Relaxed point defects in CuSbSe (Pnma)

Each is one defect in a periodic cell, named by the atoms that it adds and removes. Nearby atoms may have rearranged, and its site needn't be the most stable one. Unless it was free, the lattice is the bulk crystal's, which may come from another functional.

Sb in place of one Cu atom (Cu15Sb17Se16, charge -2), loosely relaxed in r2SCAN+rVV10:
48
Lattice="0 8.1958 -5.8287 0 -8.1958 -5.8287 -12.2533 0 0" pbc="T T T"
Sb -5.53 1.018 -10.796
Se -2.156 1.049 -10.664
Sb -11.754 1.039 -9.895
Cu -3.934 -3.016 -9.266
Se -9.021 1.02 -8.988
Cu -3.754 1.035 -8.885
Cu -8.47 -1.158 -8.171
Cu -8.45 3.209 -8.2
Se -3.76 -5.06 -8.049
Sb -0.231 -0.916 -7.904
Sb -0.216 2.984 -7.89
Se -3.981 3.143 -7.857
Sb -0.286 -5.03 -7.77
Se -3.974 -1.07 -7.838
Sb -6.172 -5.199 -6.897
Se -10.086 -5.189 -6.819
Sb -6.376 -1.045 -6.786
Sb -6.375 3.121 -6.783
Se -10.248 -1.134 -6.562
Se -10.215 3.125 -6.559
Cu -2.178 -1.034 -6.257
Cu -2.18 3.087 -6.288
Cu -2.266 -5.208 -6.201
Cu -2.277 7.279 -6.12
Sb -8.281 -7.254 -5.627
Cu -10.107 -3.258 -5.445
Cu -10.138 0.986 -5.423
Cu -10.087 5.234 -5.439
Se -2.181 -3.118 -5.07
Se -2.199 5.152 -5.072
Se -2.126 1.033 -5.045
Sb -5.945 -3.152 -4.913
Sb -5.894 1.042 -4.872
Sb -5.969 5.253 -4.919
Sb -12.096 -3.083 -3.879
Se -8.314 1.028 -3.869
Sb -12.109 5.152 -3.902
Se -8.343 -3.097 -3.828
Sb -12.083 1.025 -3.788
Se -8.349 5.142 -3.792
Cu -3.913 -3.073 -3.425
Cu -3.846 1.035 -3.382
Cu -8.28 -1.045 -2.6
Cu -8.264 3.08 -2.582
Se -3.676 -1.048 -2.209
Sb -0.333 -1.084 -1.928
Sb -6.154 -0.945 -1.12
Se -10.093 -1.028 -0.989

Sb in place of one Se atom (Cu16Sb17Se15, charge -1), relaxed in r2SCAN+rVV10:
48
Lattice="0 8.1958 -5.8287 0 -8.1958 -5.8287 -12.2533 0 0" pbc="T T T"
Sb -5.813 1.015 -10.709
Se -2.181 1.032 -10.735
Sb -12.007 1.028 -9.743
Sb -8.325 1.024 -9.523
Cu -3.932 -3.039 -9.089
Cu -3.884 1.033 -9.061
Cu -8.39 -1.165 -8.286
Cu -8.384 3.208 -8.308
Se -3.948 -5.098 -7.856
Sb -0.251 -5.113 -7.779
Se -4.009 -1.009 -7.812
Sb -0.263 -0.99 -7.791
Sb -0.244 3.049 -7.776
Se -3.987 3.057 -7.797
Sb -6.335 -5.175 -6.78
Sb -6.399 3.108 -6.763
Se -10.09 -5.134 -6.732
Se -10.155 -1.053 -6.676
Sb -6.408 -1.09 -6.745
Se -10.132 3.114 -6.67
Cu -2.236 -5.119 -6.187
Cu -2.251 -1.008 -6.189
Cu -2.231 3.081 -6.171
Cu -2.233 7.205 -6.197
Cu -10.038 -7.183 -5.526
Cu -10.088 -3.121 -5.453
Cu -10.082 1.018 -5.466
Cu -10.083 5.157 -5.42
Se -2.218 -3.075 -4.944
Sb -5.952 1.02 -4.856
Se -2.223 1.023 -4.921
Se -2.221 5.145 -4.945
Sb -5.931 -3.139 -4.813
Sb -5.915 5.159 -4.822
Sb -12.078 -3.098 -3.876
Sb -12.072 1.027 -3.873
Sb -12.083 5.133 -3.864
Se -8.35 -2.995 -3.818
Se -8.348 1.045 -3.817
Se -8.33 5.06 -3.806
Cu -3.935 -3.119 -3.273
Cu -3.963 1.023 -3.257
Cu -8.33 -0.985 -2.53
Cu -8.326 3.057 -2.507
Se -3.955 -1.062 -2.034
Sb -0.245 -1.032 -1.96
Sb -6.341 -1 -0.957
Se -10.089 -1.022 -0.906

Se in place of one Cu atom (Cu15Sb16Se17, charge +1), loosely relaxed in r2SCAN+rVV10:
48
Lattice="0 8.1958 -5.8287 0 -8.1958 -5.8287 -12.2533 0 0" pbc="T T T"
Se -2.346 1.023 -10.713
Sb -5.819 1.017 -10.636
Sb -12.142 1.015 -9.809
Se -8.251 1.011 -9.582
Cu -3.941 -3.082 -9.113
Cu -3.938 1.02 -8.929
Cu -8.344 3.076 -8.362
Cu -8.358 -1.047 -8.332
Se -3.961 -5.133 -7.862
Se -3.933 -1.069 -7.787
Sb -0.269 -0.988 -7.776
Sb -0.26 3.034 -7.8
Se -3.954 3.103 -7.794
Sb -0.271 -5.11 -7.697
Se -10.046 -4.695 -6.93
Sb -6.351 -5.168 -6.804
Sb -6.344 -1.015 -6.801
Se -10.114 3.025 -6.753
Sb -6.356 3.066 -6.786
Se -10.118 -0.933 -6.738
Cu -2.302 -5.13 -6.153
Cu -2.204 3.084 -6.162
Cu -2.285 7.191 -6.161
Cu -2.206 -1.025 -6.125
Se -9.454 -7.081 -5.959
Cu -10.084 -2.896 -5.383
Cu -10.059 1.048 -5.419
Cu -10.097 4.959 -5.386
Sb -5.911 -3.093 -4.902
Se -2.191 -3.085 -4.911
Sb -5.888 1.024 -4.856
Se -2.14 1.031 -4.903
Se -2.206 5.124 -4.924
Sb -5.899 5.153 -4.896
Sb -12.077 -3.06 -3.815
Se -8.288 -3.109 -3.835
Sb -12.026 1.028 -3.794
Se -8.297 1.008 -3.828
Sb -12.098 5.113 -3.818
Se -8.28 5.163 -3.842
Cu -3.941 -3.082 -3.292
Cu -3.891 1.018 -3.281
Cu -8.276 3.096 -2.687
Cu -8.292 -1.067 -2.638
Se -3.94 -1.039 -2.043
Sb -0.246 -1.021 -1.867
Se -10.03 -1.355 -1.022
Sb -6.328 -0.996 -0.991

Se in place of one Cu atom (Cu15Sb16Se17, charge -1), loosely relaxed in r2SCAN+rVV10:
48
Lattice="0 8.1958 -5.8287 0 -8.1958 -5.8287 -12.2533 0 0" pbc="T T T"
Se -8.95 0.053 -10.865
Sb -5.434 1.084 -10.768
Se -2.095 1.145 -10.742
Sb -11.828 1.135 -9.909
Cu -3.917 -3.015 -9.142
Se -7.448 1.238 -9.109
Cu -3.618 1.077 -8.884
Cu -8.603 -1.041 -8.701
Cu -8.317 3.351 -8.312
Se -4.027 -5.098 -7.943
Sb -0.243 -0.844 -7.909
Sb -0.23 3.081 -7.897
Sb -0.296 -4.976 -7.815
Se -3.983 -1.005 -7.815
Se -3.954 3.157 -7.805
Sb -6.468 -1.087 -6.892
Sb -6.383 -5.159 -6.783
Se -10.118 -1.044 -6.834
Se -10.108 2.926 -6.809
Se -10.261 -5.212 -6.659
Sb -6.339 3.229 -6.709
Cu -2.318 -5.04 -6.264
Cu -2.193 -0.955 -6.22
Cu -2.177 3.111 -6.205
Cu -2.393 7.31 -6.155
Cu -10.16 -3.099 -5.574
Cu -10.114 0.918 -5.48
Cu -10.053 4.846 -5.45
Se -2.242 -3.017 -4.958
Se -2.213 5.178 -4.987
Sb -5.917 -3.079 -4.893
Sb -5.958 0.986 -4.934
Se -2.206 1.062 -4.923
Sb -5.998 5.237 -4.764
Se -8.365 -3.029 -3.973
Sb -12.108 -2.934 -3.885
Se -8.358 1.009 -3.865
Sb -12.071 5.217 -3.941
Sb -12.08 1.11 -3.846
Se -8.376 4.89 -3.741
Cu -3.965 -2.987 -3.276
Cu -3.988 0.971 -3.292
Cu -8.42 -1.042 -2.692
Cu -8.461 2.918 -2.397
Se -4.12 -1.015 -1.943
Sb -0.361 -0.926 -1.896
Se -10.143 -1.399 -1.075
Sb -6.67 -0.889 -0.795

Se in place of one Cu atom (Cu15Sb16Se17, charge -3), loosely relaxed in r2SCAN+rVV10:
48
Lattice="0 8.1958 -5.8287 0 -8.1958 -5.8287 -12.2533 0 0" pbc="T T T"
Sb -5.524 0.94 -10.696
Se -1.97 0.877 -10.67
Sb -11.666 0.965 -9.88
Se -7.552 1.05 -9.082
Cu -3.68 -3.244 -9.007
Cu -3.645 0.844 -8.962
Cu -8.257 3.314 -8.506
Cu -8.286 -1.112 -8.376
Sb -0.173 -0.98 -7.957
Sb -0.182 2.961 -7.914
Se -3.955 -1.203 -7.795
Se -3.88 2.937 -7.816
Sb -0.676 -5.195 -7.661
Se -10.392 -4.139 -7.449
Sb -6.499 -5.337 -6.815
Se -10.096 -0.75 -6.807
Se -10.047 3.119 -6.844
Sb -6.297 3.079 -6.789
Sb -6.353 -1.356 -6.697
Sb -6.409 7.044 -6.603
Se -10.503 7.129 -6.566
Se -8.712 -6.599 -6.407
Cu -2.116 -1.047 -6.312
Cu -2.368 7.193 -6.303
Cu -2.1 3.097 -6.202
Cu -2.555 -5.227 -5.763
Cu -10.065 -2.773 -5.508
Cu -10.061 5.067 -5.495
Cu -10.125 1.184 -5.449
Se -2.201 5.166 -5.056
Sb -5.893 0.895 -5.003
Se -2.092 0.964 -5.036
Se -2.334 -3.039 -4.933
Sb -5.684 5.009 -4.729
Sb -6.193 -3.392 -4.636
Sb -12.128 -3.167 -4.03
Se -8.272 1.063 -3.977
Se -8.218 5.138 -3.946
Sb -12.062 1.054 -3.769
Se -8.536 -2.711 -3.67
Sb -11.989 4.916 -3.732
Cu -3.904 0.9 -3.445
Cu -4.046 -3.2 -3.235
Cu -8.505 3.078 -2.68
Sb -0.427 -1.16 -2.093
Se -4.121 -1.085 -2.099
Cu -8.562 -0.502 -2.091
Se -3.558 2.853 -2.107

Se in place of one Sb atom (Cu16Sb15Se17, charge -1), loosely relaxed in r2SCAN+rVV10:
48
Lattice="0 8.1958 -5.8287 0 -8.1958 -5.8287 -12.2533 0 0" pbc="T T T"
Sb -5.552 1.015 -10.625
Se -8.243 1.04 -9.738
Se -11.842 1.019 -9.504
Cu -3.934 -3.013 -9.254
Cu -3.655 0.995 -8.763
Cu -8.362 -0.937 -8.421
Cu -8.353 3.003 -8.409
Se -4.016 -5.042 -7.978
Se -3.917 -1.113 -7.769
Sb -0.15 -0.89 -7.814
Sb -0.151 2.954 -7.813
Se -3.907 3.123 -7.79
Sb -0.272 -5.097 -7.75
Sb -6.326 -5.238 -6.775
Sb -6.368 -1.031 -6.825
Sb -6.353 3.069 -6.824
Se -10.12 -5.167 -6.696
Se -10.043 -1.05 -6.69
Se -10.042 3.103 -6.702
Cu -2.337 -5.116 -6.27
Cu -2.312 7.188 -6.27
Cu -2.134 -0.976 -6.182
Cu -2.131 3.076 -6.186
Cu -10.034 -3.117 -5.452
Cu -10.062 1.024 -5.477
Cu -10.036 -7.198 -5.414
Cu -10.042 5.132 -5.43
Se -2.768 -7.167 -5.172
Se -2.138 -3.077 -5.004
Se -2.129 5.151 -4.99
Sb -5.949 -3.116 -4.91
Sb -5.912 1.021 -4.862
Se -2.183 1.04 -4.901
Sb -5.954 5.175 -4.919
Sb -12.025 -3.139 -3.869
Sb -12.037 1.037 -3.854
Sb -12.023 5.174 -3.852
Se -8.314 -3.066 -3.782
Se -8.32 1.044 -3.827
Se -8.308 5.127 -3.773
Cu -3.926 -3.145 -3.412
Cu -3.934 1.017 -3.254
Cu -8.373 -0.996 -2.535
Cu -8.355 3.065 -2.507
Se -4.012 -1.116 -2.136
Sb -0.27 -1.047 -1.94
Sb -6.34 -0.917 -0.97
Se -10.124 -1.008 -0.873

Se in place of one Sb atom (Cu16Sb15Se17, charge -3), loosely relaxed in r2SCAN+rVV10:
48
Lattice="0 8.1958 -5.8287 0 -8.1958 -5.8287 -12.2533 0 0" pbc="T T T"
Sb -5.562 1.017 -10.619
Se -8.282 1.036 -9.776
Se -12.008 1.012 -9.55
Cu -3.922 -3.003 -9.263
Cu -3.637 0.968 -8.761
Cu -8.332 -0.941 -8.439
Cu -8.314 3.005 -8.435
Se -4.031 -5.031 -7.971
Sb -0.181 -0.974 -7.874
Sb -0.166 3.027 -7.86
Sb -0.309 -5.127 -7.772
Se -3.866 -1.133 -7.757
Se -3.84 3.114 -7.807
Sb -6.35 -5.222 -6.769
Sb -6.352 -0.986 -6.814
Sb -6.319 3.042 -6.832
Se -10.035 3.091 -6.754
Se -10.161 -5.163 -6.653
Se -10.053 -1.061 -6.749
Cu -2.311 7.161 -6.269
Cu -2.344 -5.076 -6.25
Cu -2.081 -0.961 -6.153
Cu -2.082 3.055 -6.155
Cu -10.052 1.011 -5.568
Cu -10.017 -3.099 -5.455
Cu -10.034 5.113 -5.456
Cu -10.213 -7.189 -5.31
Se -2.821 -7.166 -5.213
Se -2.087 -3.064 -4.971
Se -2.098 5.146 -4.978
Sb -5.933 -3.086 -4.932
Sb -5.901 1.033 -4.859
Se -2.139 1.038 -4.861
Sb -5.941 5.151 -4.939
Sb -11.954 -3.068 -3.806
Se -8.295 -3.043 -3.77
Sb -11.912 1.042 -3.805
Se -8.399 1.047 -3.807
Sb -11.97 5.094 -3.815
Se -8.302 5.108 -3.771
Cu -3.912 -3.161 -3.424
Cu -3.927 1.019 -3.245
Cu -8.41 -0.97 -2.511
Cu -8.406 3.053 -2.483
Se -4.026 -1.128 -2.138
Sb -0.289 -0.986 -1.97
Sb -6.358 -0.924 -0.964
Se -10.156 -1.005 -0.83

Se in place of one Sb atom (Cu16Sb15Se17, charge -5), relaxed in r2SCAN+rVV10:
48
Lattice="0 8.1958 -5.8287 0 -8.1958 -5.8287 -12.2533 0 0" pbc="T T T"
Sb -5.641 1.066 -10.47
Se -0.064 -0.021 -10.424
Se -8.477 0.979 -9.734
Sb -11.929 -2.81 -9.553
Cu -3.945 -2.835 -9.187
Cu -3.172 1.274 -8.69
Cu -8.465 -1.019 -8.447
Cu -8.543 2.902 -8.328
Se -4.127 -4.964 -7.999
Sb -0.62 2.455 -8.031
Sb -0.279 -5.093 -7.804
Se -3.744 -0.886 -7.762
Sb -12.239 -0.498 -7.77
Se -3.848 3.317 -7.664
Sb -6.349 -0.983 -6.976
Sb -6.454 3.146 -6.882
Se -10.312 3.013 -6.755
Sb -6.375 -5.193 -6.676
Se -10.177 -5.292 -6.642
Se -9.886 -1.147 -6.491
Cu -2.369 -5.011 -6.357
Cu -1.96 -0.939 -6.209
Cu -2.034 3.141 -6.052
Cu -2.03 7.327 -6.06
Cu -10.12 5.013 -5.504
Cu -10.259 -7.413 -5.418
Cu -10.04 1.018 -5.443
Cu -10.059 -3.237 -5.325
Se -3.046 -7.018 -5.231
Sb -5.855 -2.998 -4.957
Se -2.038 -3.021 -5.007
Sb -5.891 1.066 -4.995
Sb -5.969 5.171 -4.907
Se -2.116 1.044 -4.816
Se -2.091 5.161 -4.846
Se -8.204 -3.156 -3.77
Sb -11.974 0.972 -3.763
Se -8.24 1.089 -3.815
Se -8.38 5.068 -3.81
Sb -12.041 -3.506 -3.715
Cu -3.836 -2.991 -3.382
Cu -3.967 1.05 -3.251
Cu -8.248 -1.019 -2.658
Cu -8.386 3.078 -2.42
Sb -0.207 -1.207 -2.001
Se -3.926 -1.011 -2.003
Se -10.006 -1.166 -1.048
Sb -6.328 -0.879 -0.919

Se in place of one Sb atom (Cu16Sb15Se17, charge -2, atomic moments summing to 0.5 μB), loosely relaxed in r2SCAN+rVV10:
48
Lattice="0 8.1958 -5.8287 0 -8.1958 -5.8287 -12.2533 0 0" pbc="T T T"
Sb -5.552 1.018 -10.612
Se -8.257 1.034 -9.756
Se -11.931 1.008 -9.528
Cu -3.929 -3.007 -9.254
Cu -3.623 0.99 -8.753
Cu -8.356 -0.939 -8.426
Cu -8.339 3.002 -8.428
Se -4.019 -5.037 -7.974
Sb -0.165 -0.942 -7.853
Sb -0.165 2.995 -7.853
Sb -0.297 -5.102 -7.768
Se -3.889 -1.117 -7.761
Se -3.882 3.122 -7.789
Sb -6.336 -5.236 -6.773
Sb -6.359 -1.021 -6.83
Sb -6.348 3.064 -6.83
Se -10.143 -5.18 -6.679
Se -10.055 -1.051 -6.714
Se -10.048 3.099 -6.734
Cu -2.341 -5.097 -6.254
Cu -2.312 7.175 -6.267
Cu -2.103 -0.97 -6.168
Cu -2.106 3.078 -6.174
Cu -10.031 -3.116 -5.462
Cu -10.067 1.025 -5.514
Cu -10.125 -7.204 -5.354
Cu -10.041 5.125 -5.448
Se -2.79 -7.168 -5.185
Se -2.111 -3.07 -4.982
Se -2.11 5.152 -4.975
Sb -5.941 -3.107 -4.916
Sb -5.905 1.026 -4.862
Se -2.148 1.045 -4.887
Sb -5.952 5.17 -4.922
Sb -11.987 -3.104 -3.836
Se -8.31 -3.059 -3.784
Sb -11.98 1.035 -3.813
Se -8.343 1.046 -3.83
Sb -11.992 5.14 -3.829
Se -8.313 5.117 -3.769
Cu -3.919 -3.15 -3.411
Cu -3.923 1.02 -3.256
Cu -8.384 -0.987 -2.535
Cu -8.379 3.055 -2.495
Se -4.016 -1.117 -2.136
Sb -0.284 -1.029 -1.957
Sb -6.349 -0.912 -0.966
Se -10.134 -1.003 -0.862

Se in place of one Sb atom (Cu16Sb15Se17, charge -4, atomic moments summing to 0.5 μB), loosely relaxed in r2SCAN+rVV10:
48
Lattice="0 8.1958 -5.8287 0 -8.1958 -5.8287 -12.2533 0 0" pbc="T T T"
Sb -5.635 1.095 -10.497
Se -0.024 -0.045 -10.399
Se -8.459 1.042 -9.74
Sb -11.981 -2.937 -9.537
Cu -3.935 -2.912 -9.224
Cu -3.308 1.223 -8.622
Cu -8.43 -0.949 -8.446
Cu -8.539 2.985 -8.362
Se -4.088 -4.982 -7.975
Sb -0.419 2.5 -7.964
Sb -0.27 -5.182 -7.778
Se -3.817 -0.969 -7.77
Sb -0.103 -0.589 -7.829
Se -3.936 3.311 -7.703
Sb -6.368 -0.958 -6.914
Sb -6.474 3.155 -6.853
Se -10.151 -5.284 -6.656
Sb -6.355 -5.161 -6.688
Se -10.279 3.034 -6.719
Se -9.976 -1.104 -6.596
Cu -2.353 -5.049 -6.322
Cu -2.059 -0.94 -6.175
Cu -2.08 3.094 -6.176
Cu -2.054 7.299 -6.036
Cu -10.122 5.052 -5.457
Cu -10.236 -7.403 -5.408
Cu -10.064 -3.198 -5.402
Cu -10.01 0.999 -5.446
Se -2.992 -7.027 -5.152
Se -2.043 -3.041 -5.006
Sb -5.862 -2.982 -4.939
Sb -5.882 1.091 -4.949
Se -2.095 5.103 -4.897
Sb -5.969 5.202 -4.91
Se -2.125 1.052 -4.828
Sb -12.008 -3.449 -3.764
Se -8.236 -3.103 -3.817
Sb -11.971 0.919 -3.789
Se -8.247 1.096 -3.811
Se -8.357 5.115 -3.796
Cu -3.838 -2.973 -3.386
Cu -3.947 1.051 -3.238
Cu -8.224 -1.01 -2.64
Cu -8.364 3.097 -2.436
Sb -0.181 -1.231 -1.964
Se -3.878 -1.005 -1.989
Se -9.98 -1.148 -1.032
Sb -6.285 -0.849 -0.932
